Relaxed structures: Fm-3m Li2Se(110) on I-42m Cu2CdGeTe4(110)

2 cells of Li2Se(110) on 1 of Cu2CdGeTe4(110), with [1-12] along [1-11]; the film is strained by +3.3% and +0.2% in the plane and −0.5% along its normal. The learned potential PET-MAD placed the film on the substrate, for up to three pairs of terminations. DFT then relaxed up to 6 Å on each side of the interface, with the rest of the substrate held and the rest of the film rigid, and the same atoms of each slab alone.

The interface (6 Cd, 12 Cu, 6 Ge, 36 Li, 18 Se and 24 Te atoms), relaxed in r2SCAN+rVV10:
102
Lattice="7.3862 0 0 -2.2611 7.0316 0 0 0 57.6" pbc="T T F"
Te 6.554 1.074 6.604
Cu 4.335 0.611 7.406
Te 5.493 4.441 8.562
Ge 5.1 7.031 8.765
Te 2.536 0.737 9.029
Cd 3.1 3.441 9.443
Te 6.14 0.991 10.901
Cu 6.117 3.588 10.907
Cu 1.556 7.014 11.121
Te 1.21 4.488 11.191
Cd 0 0 13.222
Te 2.683 0.89 13.222
Ge 2.563 3.516 13.222
Te 5.099 4.205 13.222
Te 1.234 4.484 15.273
Cu 3.693 0 15.397
Cu -1.131 3.516 15.397
Te 6.058 0.968 15.521
Ge 0 0 17.572
Te 2.537 0.689 17.572
Cd 2.563 3.516 17.572
Te 5.245 4.406 17.572
Te 6.058 0.968 19.623
Cu 3.693 0 19.748
Cu -1.131 3.516 19.748
Te 1.234 4.484 19.872
Cd 0 0 21.923
Te 2.683 0.89 21.923
Ge 2.563 3.516 21.923
Te 5.099 4.205 21.923
Te 1.234 4.484 23.974
Cu 3.693 0 24.098
Cu -1.131 3.516 24.098
Te 6.058 0.968 24.222
Ge 0 0 26.274
Te 2.537 0.689 26.274
Cd 2.563 3.516 26.274
Te 5.245 4.406 26.274
Te 6.002 1.015 28.27
Cu 3.592 0.009 28.515
Cu -1.141 3.614 28.499
Te 1.282 4.469 28.557
Cd -1.875 6.777 29.93
Ge 2.597 3.516 30.614
Te 2.826 0.841 30.807
Te 5.222 4.102 30.788
Cu -0.748 5.891 32.174
Te 1.307 4.498 32.627
Li 3.553 0.164 34.344
Li 1.379 1.997 34.331
Li 3.728 5.213 34.334
Se 3.844 2.661 34.417
Li 6.134 3.696 34.351
Se -1.272 6.39 34.413
Se 0.04 2.79 36.411
Li 2.553 3.603 36.438
Li 0.092 5.396 36.433
Se 2.554 6.244 36.408
Li 7.233 0.188 36.476
Li 4.946 1.858 36.463
Li 3.616 0.126 38.519
Li 1.242 1.891 38.522
Li 6.19 3.658 38.519
Li 3.782 5.378 38.521
Se -1.13 6.289 38.519
Se 3.721 2.753 38.555
Li 7.322 0.13 40.622
Li 4.918 1.882 40.621
Se 0.015 2.764 40.622
Li 2.499 3.646 40.622
Li 0.095 5.398 40.621
Se 2.577 6.28 40.622
Li 3.629 0.13 42.717
Li 1.225 1.882 42.716
Se 3.708 2.764 42.716
Li 6.192 3.646 42.717
Li 3.788 5.398 42.716
Se -1.116 6.28 42.716
Li 7.322 0.13 44.811
Li 4.918 1.882 44.81
Se 0.015 2.764 44.81
Li 2.499 3.646 44.811
Li 0.095 5.398 44.81
Se 2.577 6.28 44.81
Li 3.622 0.136 46.893
Li 1.235 1.875 46.889
Se 3.707 2.763 46.877
Li 6.184 3.652 46.893
Li 3.797 5.391 46.889
Se -1.116 6.279 46.877
Li 7.33 0.123 48.978
Li 4.906 1.891 48.978
Se 0.015 2.764 49.011
Li 2.506 3.639 48.978
Li 0.082 5.407 48.978
Se 2.577 6.28 49.011
Li 3.49 0.234 50.926
Li 1.371 1.777 50.917
Li 6.052 3.75 50.926
Li 3.934 5.293 50.917
Se 3.709 2.764 51.039
Se -1.115 6.28 51.039

The strained slab of Fm-3m Li2Se(110) alone (36 Li and 18 Se atoms), relaxed in r2SCAN+rVV10:
54
Lattice="7.3862 0 0 -2.2611 7.0316 0 0 0 30.24" pbc="T T F"
Se 3.708 2.775 6.797
Se -1.116 6.291 6.797
Li 3.488 0.246 6.911
Li 1.37 1.789 6.918
Li 6.051 3.762 6.911
Li 3.932 5.305 6.918
Se 0.013 2.774 8.826
Se 2.576 6.29 8.826
Li 7.331 0.133 8.858
Li 4.907 1.901 8.858
Li 2.507 3.649 8.858
Li 0.083 5.417 8.858
Li 3.619 0.147 10.944
Li 1.232 1.887 10.946
Li 6.182 3.662 10.944
Li 3.795 5.403 10.946
Se 3.706 2.774 10.959
Se -1.118 6.29 10.959
Li 7.321 0.141 13.026
Li 4.917 1.893 13.025
Se 0.013 2.775 13.026
Li 2.497 3.657 13.026
Li 0.093 5.409 13.025
Se 2.576 6.29 13.026
Li 3.628 0.141 15.12
Li 1.224 1.893 15.12
Se 3.706 2.775 15.12
Li 6.19 3.657 15.12
Li 3.786 5.409 15.12
Se -1.117 6.29 15.12
Li 7.321 0.141 17.215
Li 4.917 1.893 17.214
Se 0.013 2.775 17.214
Li 2.497 3.657 17.215
Li 0.093 5.409 17.214
Se 2.576 6.29 17.214
Li 3.62 0.147 19.297
Li 1.233 1.886 19.293
Se 3.706 2.774 19.281
Li 6.183 3.663 19.297
Li 3.796 5.402 19.293
Se -1.118 6.29 19.281
Li 7.329 0.134 21.382
Li 4.904 1.902 21.383
Se 0.013 2.775 21.415
Li 2.505 3.649 21.382
Li 0.08 5.417 21.383
Se 2.576 6.29 21.415
Li 3.488 0.245 23.33
Li 1.37 1.788 23.321
Li 6.051 3.761 23.33
Li 3.933 5.304 23.321
Se 3.707 2.775 23.443
Se -1.116 6.291 23.443
